Relaxed structures from a DFT study of these cases:
- a single Rh adatom on TiN(111), with a full layer of NH in the places of the next N
- a 2-atom Rh cluster on TiN(111), with a full layer of NH in the places of the next N
- a 3-atom Rh cluster on TiN(111), with a full layer of NH in the places of the next N
- a 4-atom Rh cluster on TiN(111), with a full layer of NH in the places of the next N
- a 5-atom Rh cluster on TiN(111), with a full layer of NH in the places of the next N
- a 6-atom Rh cluster on TiN(111), with a full layer of NH in the places of the next N

They can include metastable forms and reference structures, such as a clean host or a free molecule. Learned potentials proposed many of the starting structures, and made any amorphous part.

A slab (H12N48O12Rh4Ti48), relaxed in r2SCAN+rVV10 with the first 48 atoms held:
124
Lattice="10.3475 0 0 -5.1737 8.9612 0 0 0 28.9" pbc="T T F"
O 1.725 0 2
O 6.898 0 2
O -0.862 1.494 2
O 4.311 1.494 2
O 1.725 2.987 2
O 6.898 2.987 2
O -0.862 4.481 2
O 4.311 4.481 2
O -3.449 5.974 2
O 1.725 5.974 2
O -0.862 7.468 2
O 4.311 7.468 2
Ti 3.449 0 2.95
Ti 8.623 0 2.95
Ti 0.862 1.494 2.95
Ti 6.036 1.494 2.95
Ti -1.725 2.987 2.95
Ti 3.449 2.987 2.95
Ti 0.862 4.481 2.95
Ti 6.036 4.481 2.95
Ti -1.725 5.974 2.95
Ti 3.449 5.974 2.95
Ti -4.312 7.468 2.95
Ti 0.862 7.468 2.95
N 0 0 4.17
N 5.174 0 4.17
N 2.587 1.494 4.17
N 7.761 1.494 4.17
N 0 2.987 4.17
N 5.174 2.987 4.17
N -2.587 4.481 4.17
N 2.587 4.481 4.17
N 0 5.974 4.17
N 5.174 5.974 4.17
N -2.587 7.468 4.17
N 2.587 7.468 4.17
Ti 1.725 0 5.389
Ti 6.898 0 5.389
Ti -0.862 1.494 5.389
Ti 4.311 1.494 5.389
Ti 1.725 2.987 5.389
Ti 6.898 2.987 5.389
Ti -0.862 4.481 5.389
Ti 4.311 4.481 5.389
Ti -3.449 5.974 5.389
Ti 1.725 5.974 5.389
Ti -0.862 7.468 5.389
Ti 4.311 7.468 5.389
N 3.441 0.003 6.609
N 8.63 0.002 6.602
N 0.86 1.494 6.617
N 6.032 1.497 6.597
N -1.721 2.993 6.606
N 3.444 2.982 6.613
N 0.862 4.476 6.61
N 6.032 4.482 6.608
N -1.728 5.98 6.607
N 3.454 5.968 6.608
N -4.312 7.471 6.611
N 0.858 7.462 6.592
Ti 7.758 1.5 7.787
Ti 0.004 2.99 7.85
Ti 5.171 2.983 7.821
Ti 2.582 4.471 7.82
Ti 7.755 4.488 7.816
Ti -0.002 5.976 7.817
Ti 5.188 5.981 7.839
Ti -2.604 7.461 7.84
Ti 2.575 7.467 7.782
Ti 0.014 8.958 7.798
Ti 5.172 8.951 7.838
Ti 2.571 1.507 7.854
N 4.315 1.515 9.027
N 6.885 3.01 9.044
N -0.848 4.482 9.035
N 1.704 5.955 9.036
N -0.86 7.468 9.02
N 4.335 7.463 9.044
N 1.722 8.96 9.014
N 1.697 0.006 9.088
N -0.837 1.49 9.051
N 1.711 2.966 9.104
N 4.325 4.465 9.055
N 6.884 5.977 9.079
Ti 3.482 0.022 10.16
Ti 8.563 0.01 10.189
Ti 8.584 2.957 10.193
Ti -1.722 5.935 10.216
Ti 3.416 5.988 10.17
Ti 6.033 1.495 10.255
Ti 3.475 2.995 10.339
Ti 6.026 4.489 10.319
Ti 0.851 7.462 10.256
Ti 0.844 1.443 10.402
Ti 0.826 4.473 10.355
Ti -4.273 7.468 10.392
N 7.74 1.481 11.313
N 2.569 7.47 11.313
N 0.03 8.947 11.317
N 2.813 1.419 11.442
N 5.195 2.978 11.39
N -2.532 4.46 11.41
N 2.606 4.555 11.428
N -0.01 5.993 11.361
N 5.039 6.015 11.41
N -2.444 7.492 11.436
N -0.175 3.036 11.47
N 5.055 8.916 11.464
H -1.576 7.479 11.989
H 4.293 8.611 12.106
H 5.225 0.043 12.333
H 3.106 0.899 12.276
H 7.748 1.483 12.331
H -0.718 2.9 12.326
Rh 1.679 2.856 12.298
H -1.981 4.362 12.269
H 2.898 4.989 12.304
H 4.541 6.327 12.263
H 2.471 7.474 12.327
H 5.166 2.878 12.406
H 0.001 5.987 12.378
Rh 6.293 5.106 12.755
Rh 0.762 0.628 13.096
Rh -3.492 7.393 13.111

A slab (H12N48O12Rh4Ti48, net moment 3.5 μB), relaxed in r2SCAN+rVV10 with the first 48 atoms held:
124
Lattice="10.3475 0 0 -5.1737 8.9612 0 0 0 28.9" pbc="T T F"
O 1.725 0 2
O 6.898 0 2
O -0.862 1.494 2
O 4.311 1.494 2
O 1.725 2.987 2
O 6.898 2.987 2
O -0.862 4.481 2
O 4.311 4.481 2
O -3.449 5.974 2
O 1.725 5.974 2
O -0.862 7.468 2
O 4.311 7.468 2
Ti 3.449 0 2.95
Ti 8.623 0 2.95
Ti 0.862 1.494 2.95
Ti 6.036 1.494 2.95
Ti -1.725 2.987 2.95
Ti 3.449 2.987 2.95
Ti 0.862 4.481 2.95
Ti 6.036 4.481 2.95
Ti -1.725 5.974 2.95
Ti 3.449 5.974 2.95
Ti -4.312 7.468 2.95
Ti 0.862 7.468 2.95
N 0 0 4.17
N 5.174 0 4.17
N 2.587 1.494 4.17
N 7.761 1.494 4.17
N 0 2.987 4.17
N 5.174 2.987 4.17
N -2.587 4.481 4.17
N 2.587 4.481 4.17
N 0 5.974 4.17
N 5.174 5.974 4.17
N -2.587 7.468 4.17
N 2.587 7.468 4.17
Ti 1.725 0 5.389
Ti 6.898 0 5.389
Ti -0.862 1.494 5.389
Ti 4.311 1.494 5.389
Ti 1.725 2.987 5.389
Ti 6.898 2.987 5.389
Ti -0.862 4.481 5.389
Ti 4.311 4.481 5.389
Ti -3.449 5.974 5.389
Ti 1.725 5.974 5.389
Ti -0.862 7.468 5.389
Ti 4.311 7.468 5.389
N 8.624 0 6.603
N 0.862 1.492 6.603
N 6.034 1.496 6.605
N -1.725 2.988 6.603
N 3.447 2.988 6.606
N 0.862 4.484 6.605
N 6.035 4.48 6.608
N -1.724 5.975 6.608
N 3.451 5.975 6.607
N -4.309 7.465 6.608
N 0.863 7.47 6.606
N -1.725 8.96 6.607
Ti 5.172 0.005 7.821
Ti 2.586 1.493 7.82
Ti 7.758 1.494 7.808
Ti 0.001 2.99 7.807
Ti 5.163 2.988 7.821
Ti -2.587 4.481 7.814
Ti 2.584 4.485 7.821
Ti 0.005 5.984 7.821
Ti 5.175 5.971 7.829
Ti -2.584 7.465 7.829
Ti 2.588 7.469 7.82
Ti -5.17 8.955 7.815
N 1.725 0 9.047
N -0.864 1.497 9.024
N 4.314 1.493 9.049
N 1.73 2.988 9.038
N 6.897 2.99 9.034
N -0.864 4.483 9.034
N 1.724 5.972 9.049
N 4.311 7.467 9.046
N 1.721 8.957 9.038
N 4.316 4.481 9.052
N -3.452 5.979 9.052
N -0.865 7.464 9.052
Ti 3.452 0.004 10.292
Ti 8.617 0.004 10.269
Ti 0.861 1.501 10.269
Ti 6.054 1.488 10.277
Ti -1.718 2.975 10.286
Ti 3.463 2.986 10.292
Ti 0.857 4.462 10.276
Ti 6.057 4.486 10.305
Ti -1.74 5.958 10.305
Ti 3.443 5.974 10.292
Ti -4.325 7.491 10.305
Ti 0.856 7.455 10.292
N -0.007 0.011 11.338
N 5.179 0 11.348
N 2.586 1.498 11.347
N 7.762 1.49 11.313
N 0.002 2.984 11.313
N 5.184 2.985 11.348
N -2.585 4.478 11.345
N 2.584 4.476 11.348
N -0.003 5.964 11.348
N 2.584 7.47 11.347
N 5.169 5.978 11.352
N -2.588 7.474 11.352
H 5.216 0.025 12.364
H -0.118 0.203 12.36
H 2.496 1.515 12.361
H 7.798 1.497 12.381
H -0.02 2.959 12.381
H 5.252 2.968 12.364
H -2.458 4.258 12.398
H 2.543 4.455 12.364
H -0.022 5.896 12.364
H 5.181 5.983 12.367
H -2.598 7.465 12.367
H 2.614 7.556 12.361
Rh -2.128 3.691 14.282
Rh 7.648 1.435 14.397
Rh 0.113 3.064 14.392
Rh -0.469 0.826 14.522

A slab (H12N48O12Rh4Ti48, net moment 0.1 μB), relaxed in r2SCAN+rVV10 with the first 48 atoms held:
124
Lattice="10.3475 0 0 -5.1737 8.9612 0 0 0 28.9" pbc="T T F"
O 1.725 0 2
O 6.898 0 2
O -0.862 1.494 2
O 4.311 1.494 2
O 1.725 2.987 2
O 6.898 2.987 2
O -0.862 4.481 2
O 4.311 4.481 2
O -3.449 5.974 2
O 1.725 5.974 2
O -0.862 7.468 2
O 4.311 7.468 2
Ti 3.449 0 2.95
Ti 8.623 0 2.95
Ti 0.862 1.494 2.95
Ti 6.036 1.494 2.95
Ti -1.725 2.987 2.95
Ti 3.449 2.987 2.95
Ti 0.862 4.481 2.95
Ti 6.036 4.481 2.95
Ti -1.725 5.974 2.95
Ti 3.449 5.974 2.95
Ti -4.312 7.468 2.95
Ti 0.862 7.468 2.95
N 0 0 4.17
N 5.174 0 4.17
N 2.587 1.494 4.17
N 7.761 1.494 4.17
N 0 2.987 4.17
N 5.174 2.987 4.17
N -2.587 4.481 4.17
N 2.587 4.481 4.17
N 0 5.974 4.17
N 5.174 5.974 4.17
N -2.587 7.468 4.17
N 2.587 7.468 4.17
Ti 1.725 0 5.389
Ti 6.898 0 5.389
Ti -0.862 1.494 5.389
Ti 4.311 1.494 5.389
Ti 1.725 2.987 5.389
Ti 6.898 2.987 5.389
Ti -0.862 4.481 5.389
Ti 4.311 4.481 5.389
Ti -3.449 5.974 5.389
Ti 1.725 5.974 5.389
Ti -0.862 7.468 5.389
Ti 4.311 7.468 5.389
N 3.449 0.002 6.603
N 0.865 1.494 6.603
N 6.035 1.496 6.607
N -1.726 2.989 6.603
N 3.45 2.989 6.613
N 0.865 4.481 6.607
N 6.034 4.481 6.613
N -1.726 5.973 6.603
N 3.45 5.973 6.613
N 0.864 7.467 6.603
N 6.035 7.465 6.607
N 3.449 8.959 6.603
Ti -0.004 0.007 7.811
Ti 2.579 1.481 7.823
Ti 7.768 1.493 7.811
Ti -0.004 2.981 7.811
Ti 5.17 2.994 7.842
Ti -2.572 4.481 7.823
Ti 2.594 4.481 7.842
Ti -0.004 5.981 7.811
Ti 5.17 5.968 7.842
Ti -2.579 7.468 7.811
Ti 2.579 7.481 7.823
Ti -0.004 8.954 7.811
N 6.894 0.007 9.044
N -0.862 1.494 9.045
N 4.299 1.498 9.043
N 1.735 2.978 9.043
N 6.901 3.001 9.043
N -0.855 4.481 9.044
N 1.735 5.984 9.043
N 6.901 5.961 9.043
N -0.862 7.468 9.045
N 4.299 7.464 9.043
N -3.453 8.955 9.044
N 4.312 4.481 9.096
Ti 6.055 1.461 10.222
Ti 0.824 4.481 10.222
Ti -4.292 7.501 10.222
Ti 3.463 0.01 10.281
Ti 0.864 1.51 10.281
Ti 3.446 2.982 10.331
Ti 8.608 2.981 10.281
Ti 6.043 4.481 10.33
Ti -1.74 5.981 10.281
Ti 3.446 5.981 10.33
Ti 0.864 7.452 10.281
Ti 3.463 8.952 10.28
N 0.005 0 11.341
N 5.179 0.001 11.341
N 7.758 1.49 11.341
N -0.002 2.992 11.341
N -0.002 5.97 11.341
N -2.59 7.472 11.341
N 2.584 1.489 11.365
N 5.207 2.931 11.396
N -2.581 4.481 11.365
N 2.522 4.481 11.396
N 5.207 6.031 11.396
N 2.584 7.473 11.365
H 5.486 2.446 12.252
H 1.962 4.481 12.252
H 5.486 6.515 12.252
H 0.028 0.018 12.357
H 7.762 1.459 12.356
H 2.627 1.563 12.383
H -0.031 3.002 12.356
H 7.679 4.481 12.383
H -0.031 5.959 12.356
H 2.627 7.398 12.383
H -2.585 7.502 12.357
H 0.028 8.943 12.356
Rh 4.312 4.481 12.524
Rh 3.617 3.275 14.591
Rh 5.706 4.481 14.589
Rh 3.617 5.687 14.591

A slab (H12N48O12Rh4Ti48, net moment 0.9 μB), relaxed in r2SCAN+rVV10 with the first 48 atoms held:
124
Lattice="10.3475 0 0 -5.1737 8.9612 0 0 0 28.9" pbc="T T F"
O 1.725 0 2
O 6.898 0 2
O -0.862 1.494 2
O 4.311 1.494 2
O 1.725 2.987 2
O 6.898 2.987 2
O -0.862 4.481 2
O 4.311 4.481 2
O -3.449 5.974 2
O 1.725 5.974 2
O -0.862 7.468 2
O 4.311 7.468 2
Ti 3.449 0 2.95
Ti 8.623 0 2.95
Ti 0.862 1.494 2.95
Ti 6.036 1.494 2.95
Ti -1.725 2.987 2.95
Ti 3.449 2.987 2.95
Ti 0.862 4.481 2.95
Ti 6.036 4.481 2.95
Ti -1.725 5.974 2.95
Ti 3.449 5.974 2.95
Ti -4.312 7.468 2.95
Ti 0.862 7.468 2.95
N 0 0 4.17
N 5.174 0 4.17
N 2.587 1.494 4.17
N 7.761 1.494 4.17
N 0 2.987 4.17
N 5.174 2.987 4.17
N -2.587 4.481 4.17
N 2.587 4.481 4.17
N 0 5.974 4.17
N 5.174 5.974 4.17
N -2.587 7.468 4.17
N 2.587 7.468 4.17
Ti 1.725 0 5.389
Ti 6.898 0 5.389
Ti -0.862 1.494 5.389
Ti 4.311 1.494 5.389
Ti 1.725 2.987 5.389
Ti 6.898 2.987 5.389
Ti -0.862 4.481 5.389
Ti 4.311 4.481 5.389
Ti -3.449 5.974 5.389
Ti 1.725 5.974 5.389
Ti -0.862 7.468 5.389
Ti 4.311 7.468 5.389
N 8.629 0.002 6.606
N 0.858 1.489 6.606
N 6.036 1.494 6.607
N -1.733 3 6.614
N 3.441 2.974 6.613
N 0.862 4.481 6.607
N 6.031 4.485 6.606
N -1.726 5.981 6.606
N 3.455 5.973 6.606
N -4.311 7.468 6.615
N 0.878 7.467 6.614
N -1.726 8.955 6.606
Ti -0.013 0.022 7.836
Ti 5.161 0.005 7.806
Ti 7.762 1.48 7.806
Ti 0.011 2.978 7.806
Ti 5.184 2.995 7.806
Ti 2.589 4.494 7.806
Ti -0.013 5.969 7.806
Ti 5.161 5.952 7.836
Ti -2.562 7.467 7.836
Ti 2.566 1.457 7.856
Ti -2.608 4.516 7.857
Ti 2.628 7.468 7.857
N 1.725 0 9.029
N 6.934 0.008 9.037
N 4.301 1.458 9.037
N 1.699 2.961 9.037
N 6.873 3.013 9.037
N -0.873 4.515 9.037
N -3.449 5.974 9.029
N 1.76 5.965 9.037
N 4.311 7.468 9.029
N -0.876 1.517 9.072
N 4.298 4.457 9.072
N -0.835 7.468 9.072
Ti -4.312 7.467 10.078
Ti 6.036 1.493 10.241
Ti 3.421 2.939 10.209
Ti -1.753 3.035 10.209
Ti 0.861 4.481 10.242
Ti 0.917 7.467 10.209
Ti 8.647 0.058 10.363
Ti 0.799 1.502 10.363
Ti 5.973 4.471 10.363
Ti 3.472 5.915 10.363
Ti -1.687 6.024 10.363
Ti -1.686 8.911 10.363
N 5.259 0.015 11.324
N 7.704 1.559 11.324
N 5.144 2.905 11.324
N -0.029 3.068 11.324
N 2.53 4.414 11.324
N 0.085 5.958 11.324
N 2.599 1.516 11.454
N -2.574 4.457 11.454
N 2.56 7.467 11.454
N -0.292 0.506 11.947
N 4.881 5.468 11.948
N -2.003 7.467 11.947
Rh -3.545 6.138 12.134
Rh 4.501 7.467 12.134
Rh -3.544 8.796 12.134
H 5.271 0.036 12.339
H 7.68 1.56 12.338
H 2.871 1.986 12.315
H 5.157 2.884 12.338
H -0.017 3.09 12.339
H -2.302 3.986 12.315
H 2.506 4.414 12.338
H 0.098 5.938 12.338
H 2.017 7.467 12.315
H -0.656 1.135 12.658
H 4.518 4.839 12.66
H -1.276 7.467 12.658
Rh -4.311 7.469 14.2

A slab (H12N48O12Rh4Ti48), relaxed in RPBE with the first 48 atoms held:
124
Lattice="10.3475 0 0 -5.1737 8.9612 0 0 0 28.9" pbc="T T F"
O 1.725 0 2
O 6.898 0 2
O -0.862 1.494 2
O 4.311 1.494 2
O 1.725 2.987 2
O 6.898 2.987 2
O -0.862 4.481 2
O 4.311 4.481 2
O -3.449 5.974 2
O 1.725 5.974 2
O -0.862 7.468 2
O 4.311 7.468 2
Ti 3.449 0 2.95
Ti 8.623 0 2.95
Ti 0.862 1.494 2.95
Ti 6.036 1.494 2.95
Ti -1.725 2.987 2.95
Ti 3.449 2.987 2.95
Ti 0.862 4.481 2.95
Ti 6.036 4.481 2.95
Ti -1.725 5.974 2.95
Ti 3.449 5.974 2.95
Ti -4.312 7.468 2.95
Ti 0.862 7.468 2.95
N 0 0 4.17
N 5.174 0 4.17
N 2.587 1.494 4.17
N 7.761 1.494 4.17
N 0 2.987 4.17
N 5.174 2.987 4.17
N -2.587 4.481 4.17
N 2.587 4.481 4.17
N 0 5.974 4.17
N 5.174 5.974 4.17
N -2.587 7.468 4.17
N 2.587 7.468 4.17
Ti 1.725 0 5.389
Ti 6.898 0 5.389
Ti -0.862 1.494 5.389
Ti 4.311 1.494 5.389
Ti 1.725 2.987 5.389
Ti 6.898 2.987 5.389
Ti -0.862 4.481 5.389
Ti 4.311 4.481 5.389
Ti -3.449 5.974 5.389
Ti 1.725 5.974 5.389
Ti -0.862 7.468 5.389
Ti 4.311 7.468 5.389
N 3.443 0.003 6.643
N 8.628 0.001 6.637
N 6.034 1.498 6.632
N -1.721 2.994 6.64
N 3.446 2.983 6.647
N 0.864 4.478 6.645
N 6.033 4.483 6.642
N -1.727 5.981 6.642
N 3.454 5.967 6.644
N -4.313 7.47 6.646
N 0.861 7.463 6.628
N 0.859 1.495 6.651
Ti 7.762 1.5 7.847
Ti 2.579 7.464 7.845
Ti 2.572 1.508 7.91
Ti 0.006 2.99 7.91
Ti 5.174 2.986 7.883
Ti -2.591 4.489 7.876
Ti 2.586 4.473 7.882
Ti -0.002 5.978 7.879
Ti 5.187 5.982 7.909
Ti -2.604 7.465 7.897
Ti 5.17 8.949 7.901
Ti 0.012 8.959 7.856
N -0.836 1.49 9.128
N 4.309 1.512 9.101
N 6.885 3.013 9.12
N -0.847 4.482 9.112
N 4.326 4.468 9.137
N 1.708 5.954 9.115
N -0.862 7.469 9.097
N 4.336 7.464 9.13
N 1.727 8.958 9.09
N 1.698 0.009 9.159
N 1.712 2.97 9.185
N 6.885 5.977 9.156
Ti 3.478 0.018 10.249
Ti 8.564 0.01 10.292
Ti 6.032 1.494 10.342
Ti 8.578 2.955 10.28
Ti -1.723 5.938 10.311
Ti 3.417 5.988 10.27
Ti 3.474 2.994 10.43
Ti 6.027 4.486 10.429
Ti 0.852 7.463 10.35
Ti 0.841 1.447 10.481
Ti 0.826 4.473 10.458
Ti -4.268 7.475 10.491
N 7.735 1.478 11.433
N 2.575 7.474 11.444
N 0.026 8.945 11.439
N 5.191 2.97 11.515
N -2.537 4.46 11.537
N -0.01 5.992 11.483
N 2.799 1.42 11.562
N -0.172 3.037 11.595
N 2.601 4.542 11.57
N 5.061 6.019 11.55
N -2.465 7.479 11.592
N 5.102 8.943 11.637
H -1.568 7.556 12.101
H 4.282 8.65 12.215
H 3.07 0.888 12.403
H -0.741 2.905 12.439
H -1.969 4.411 12.395
H 2.9 4.99 12.441
H 4.562 6.359 12.392
H 5.237 0.056 12.459
H 7.723 1.494 12.455
Rh 1.666 2.833 12.472
H 5.161 2.852 12.535
H -0.008 6.006 12.505
H 2.459 7.474 12.461
Rh 6.285 5.056 12.95
Rh -3.439 7.356 13.343
Rh 0.742 0.595 13.362

A slab (H12N48O12Rh4Ti48), relaxed in PBEsol with the first 48 atoms held:
124
Lattice="10.3475 0 0 -5.1737 8.9612 0 0 0 28.9" pbc="T T F"
O 1.725 0 2
O 6.898 0 2
O -0.862 1.494 2
O 4.311 1.494 2
O 1.725 2.987 2
O 6.898 2.987 2
O -0.862 4.481 2
O 4.311 4.481 2
O -3.449 5.974 2
O 1.725 5.974 2
O -0.862 7.468 2
O 4.311 7.468 2
Ti 3.449 0 2.95
Ti 8.623 0 2.95
Ti 0.862 1.494 2.95
Ti 6.036 1.494 2.95
Ti -1.725 2.987 2.95
Ti 3.449 2.987 2.95
Ti 0.862 4.481 2.95
Ti 6.036 4.481 2.95
Ti -1.725 5.974 2.95
Ti 3.449 5.974 2.95
Ti -4.312 7.468 2.95
Ti 0.862 7.468 2.95
N 0 0 4.17
N 5.174 0 4.17
N 2.587 1.494 4.17
N 7.761 1.494 4.17
N 0 2.987 4.17
N 5.174 2.987 4.17
N -2.587 4.481 4.17
N 2.587 4.481 4.17
N 0 5.974 4.17
N 5.174 5.974 4.17
N -2.587 7.468 4.17
N 2.587 7.468 4.17
Ti 1.725 0 5.389
Ti 6.898 0 5.389
Ti -0.862 1.494 5.389
Ti 4.311 1.494 5.389
Ti 1.725 2.987 5.389
Ti 6.898 2.987 5.389
Ti -0.862 4.481 5.389
Ti 4.311 4.481 5.389
Ti -3.449 5.974 5.389
Ti 1.725 5.974 5.389
Ti -0.862 7.468 5.389
Ti 4.311 7.468 5.389
N 3.44 0.003 6.596
N 8.628 0.001 6.59
N 0.86 1.495 6.605
N 6.034 1.497 6.585
N -1.72 2.994 6.594
N 3.445 2.982 6.6
N 0.862 4.478 6.598
N 6.034 4.482 6.595
N -1.728 5.982 6.595
N 3.454 5.968 6.596
N -4.312 7.471 6.598
N 0.857 7.463 6.581
Ti 5.186 0 7.782
Ti 2.571 1.508 7.834
Ti 7.759 1.502 7.771
Ti 0.006 2.993 7.829
Ti 5.172 2.984 7.799
Ti -2.591 4.491 7.797
Ti 2.583 4.471 7.8
Ti -0.004 5.976 7.801
Ti 5.188 5.98 7.818
Ti -2.605 7.465 7.825
Ti 2.574 7.464 7.765
Ti 5.171 8.95 7.817
N 6.894 0 8.981
N -0.836 1.489 9.02
N 4.315 1.518 8.996
N 6.889 3.013 9.012
N -0.848 4.481 9.007
N 4.327 4.466 9.022
N 1.702 5.954 9.007
N 6.885 5.98 9.048
N -0.864 7.47 8.991
N 4.336 7.46 9.016
N 1.696 0.003 9.058
N 1.711 2.966 9.066
Ti 3.487 0.032 10.121
Ti 8.557 0.008 10.148
Ti 3.413 5.987 10.133
Ti 6.037 1.499 10.21
Ti 8.588 2.958 10.153
Ti -1.717 5.937 10.176
Ti 0.849 7.466 10.209
Ti 0.836 1.428 10.343
Ti 3.482 2.994 10.29
Ti 0.826 4.481 10.308
Ti 6.027 4.483 10.257
Ti -4.276 7.466 10.355
N 7.741 1.479 11.274
N 5.202 2.983 11.347
N -0.011 5.997 11.321
N 2.566 7.472 11.276
N 0.032 8.949 11.28
N 2.821 1.423 11.425
N -0.169 3.032 11.449
N -2.522 4.452 11.392
N 2.606 4.556 11.398
N 5.022 6.011 11.38
N -2.418 7.5 11.403
N 5.033 8.904 11.416
H -1.507 7.508 11.907
H 4.243 8.62 12.058
H 3.105 0.855 12.245
Rh 1.691 2.874 12.196
H -1.929 4.345 12.235
H 4.529 6.355 12.238
H 5.234 0.066 12.303
H 7.742 1.487 12.3
H -0.741 2.852 12.29
H 2.939 5.004 12.264
H 0.001 5.983 12.346
H 2.458 7.466 12.297
H 5.175 2.916 12.376
Rh 6.319 5.121 12.649
Rh 0.776 0.639 12.981
Rh -3.505 7.403 13.012

A slab (H12N48O12Rh4Ti48), relaxed in RPBE with the first 48 atoms held:
124
Lattice="10.3475 0 0 -5.1737 8.9612 0 0 0 28.9" pbc="T T F"
O 1.725 0 2
O 6.898 0 2
O -0.862 1.494 2
O 4.311 1.494 2
O 1.725 2.987 2
O 6.898 2.987 2
O -0.862 4.481 2
O 4.311 4.481 2
O -3.449 5.974 2
O 1.725 5.974 2
O -0.862 7.468 2
O 4.311 7.468 2
Ti 3.449 0 2.95
Ti 8.623 0 2.95
Ti 0.862 1.494 2.95
Ti 6.036 1.494 2.95
Ti -1.725 2.987 2.95
Ti 3.449 2.987 2.95
Ti 0.862 4.481 2.95
Ti 6.036 4.481 2.95
Ti -1.725 5.974 2.95
Ti 3.449 5.974 2.95
Ti -4.312 7.468 2.95
Ti 0.862 7.468 2.95
N 0 0 4.17
N 5.174 0 4.17
N 2.587 1.494 4.17
N 7.761 1.494 4.17
N 0 2.987 4.17
N 5.174 2.987 4.17
N -2.587 4.481 4.17
N 2.587 4.481 4.17
N 0 5.974 4.17
N 5.174 5.974 4.17
N -2.587 7.468 4.17
N 2.587 7.468 4.17
Ti 1.725 0 5.389
Ti 6.898 0 5.389
Ti -0.862 1.494 5.389
Ti 4.311 1.494 5.389
Ti 1.725 2.987 5.389
Ti 6.898 2.987 5.389
Ti -0.862 4.481 5.389
Ti 4.311 4.481 5.389
Ti -3.449 5.974 5.389
Ti 1.725 5.974 5.389
Ti -0.862 7.468 5.389
Ti 4.311 7.468 5.389
N 3.448 0.002 6.636
N 0.865 1.494 6.636
N 6.034 1.498 6.641
N -1.726 2.989 6.636
N 3.451 2.99 6.647
N 0.867 4.481 6.641
N 6.033 4.481 6.647
N -1.726 5.972 6.636
N 3.451 5.972 6.647
N 0.864 7.468 6.636
N 6.034 7.464 6.641
N 3.448 8.959 6.636
Ti -0.003 0.005 7.867
Ti 2.579 1.48 7.882
Ti 7.767 1.494 7.867
Ti -0.003 2.982 7.867
Ti 5.169 2.995 7.904
Ti -2.572 4.481 7.882
Ti 2.596 4.481 7.904
Ti -0.003 5.98 7.867
Ti 5.169 5.966 7.904
Ti -2.581 7.468 7.867
Ti 2.579 7.481 7.882
Ti -0.003 8.956 7.867
N 6.894 0.008 9.117
N -0.862 1.494 9.116
N 4.3 1.501 9.12
N 1.737 2.98 9.12
N 6.898 3.001 9.12
N -0.853 4.481 9.117
N 1.736 5.981 9.12
N 6.898 5.96 9.12
N -0.862 7.468 9.116
N 4.299 7.461 9.12
N -3.454 8.953 9.117
N 4.311 4.481 9.18
Ti 6.056 1.46 10.316
Ti 0.823 4.481 10.316
Ti -4.292 7.502 10.316
Ti 3.463 0.01 10.369
Ti 0.864 1.511 10.37
Ti 3.447 2.983 10.436
Ti 8.607 2.98 10.369
Ti 6.04 4.481 10.436
Ti -1.741 5.981 10.369
Ti 3.447 5.978 10.436
Ti 0.864 7.451 10.37
Ti 3.463 8.951 10.369
N 0.005 0.002 11.46
N 2.582 1.485 11.484
N 7.76 1.489 11.46
N 5.201 2.939 11.54
N -0.004 2.99 11.46
N -2.577 4.481 11.484
N 2.532 4.481 11.54
N -0.004 5.971 11.46
N 5.201 6.022 11.54
N -2.588 7.473 11.46
N 2.582 7.476 11.484
N 0.005 8.96 11.46
H 5.494 2.433 12.383
H 1.946 4.481 12.383
H 5.494 6.529 12.383
H 0.025 0.03 12.48
H 2.613 1.538 12.508
H 7.774 1.457 12.48
H -0.039 2.994 12.48
H 7.709 4.481 12.508
H -0.039 5.967 12.48
H 2.613 7.423 12.508
H -2.574 7.505 12.48
H 0.025 8.931 12.48
Rh 4.311 4.481 12.746
Rh 3.609 3.263 14.872
Rh 5.718 4.481 14.872
Rh 3.608 5.699 14.872
